Relaxed point defects in ZrC4Al4 (P-3m1)

Each is one defect in a periodic cell, named by the atoms that it adds and removes. Nearby atoms may have rearranged, and its site needn't be the most stable one. Unless it was free, the lattice is the bulk crystal's, which may come from another functional.

One C vacancy (Al36C35Zr9), relaxed in r2SCAN:
80
Lattice="-10.0401 0 0 5.02 -8.695 0 15.0601 -8.695 10.9581" pbc="T T T"
Zr 0.009 -5.792 0.013
Zr 3.338 -5.792 0.013
Zr 1.673 -2.908 0.013
C -0.004 -9.659 1.383
C 3.351 -9.659 1.383
C 6.693 -9.644 1.411
C -1.688 -6.771 1.411
C 1.673 -6.765 1.399
C 5.035 -6.771 1.411
C -3.347 -3.869 1.383
C -0.002 -3.863 1.399
C 3.349 -3.863 1.399
Al -3.347 -7.729 2.262
Al -0.006 -7.737 2.29
Al 3.353 -7.737 2.29
Al -5.01 -4.832 2.29
Al -1.683 -4.832 2.29
Al 1.673 -4.831 2.302
Al -6.69 -1.923 2.29
Al -3.347 -1.932 2.288
Al -0.003 -1.923 2.29
C 1.673 -10.627 4.224
C 5.02 -10.607 4.23
C 8.367 -10.607 4.23
C -0.017 -7.739 4.23
C 3.364 -7.739 4.23
C -1.691 -4.84 4.23
C 1.673 -4.831 4.232
C 5.037 -4.84 4.23
Al 0.01 -9.667 4.563
Al 3.337 -9.667 4.563
Al 6.693 -9.707 4.611
Al 1.673 -6.756 4.558
Al -1.634 -6.74 4.611
Al 4.98 -6.74 4.611
Al -3.347 -3.853 4.563
Al 0.006 -3.868 4.558
Al 3.341 -3.868 4.558
Al 6.693 -13.525 6.395
Al 10.046 -13.501 6.407
Al 13.381 -13.501 6.407
Al 4.996 -10.634 6.407
Al 8.391 -10.634 6.407
Al 11.713 -10.627 6.405
Al 3.328 -7.746 6.407
Al 10.058 -7.746 6.407
C 5.022 -12.56 6.719
C 8.365 -12.56 6.719
C 11.713 -12.554 6.723
C 3.342 -9.664 6.723
C 6.693 -9.659 6.687
C 10.045 -9.664 6.723
C 1.673 -6.761 6.719
C 5.022 -6.764 6.687
C 8.365 -6.764 6.687
Al 6.693 -7.729 6.786
Al 16.733 -15.453 8.658
Al 9.992 -15.43 8.663
Al 13.435 -15.43 8.663
Al 8.363 -12.562 8.658
Al 11.713 -12.551 8.654
Al 15.064 -12.562 8.658
Al 6.693 -9.717 8.663
Al 10.047 -9.665 8.654
Al 13.38 -9.665 8.654
C 6.693 -7.729 9.437
C 10.035 -13.527 9.548
C 13.391 -13.527 9.548
C 5.024 -10.63 9.548
C 8.363 -10.63 9.548
C 3.346 -7.724 9.548
C 10.041 -7.724 9.548
C 6.693 -13.525 9.57
C 11.713 -10.627 9.556
Zr 11.713 -14.481 10.932
Zr 5.011 -8.7 10.932
Zr 8.376 -8.7 10.932
Zr 10.042 -11.592 10.952
Zr 13.385 -11.592 10.952
Zr 11.713 -8.697 10.952
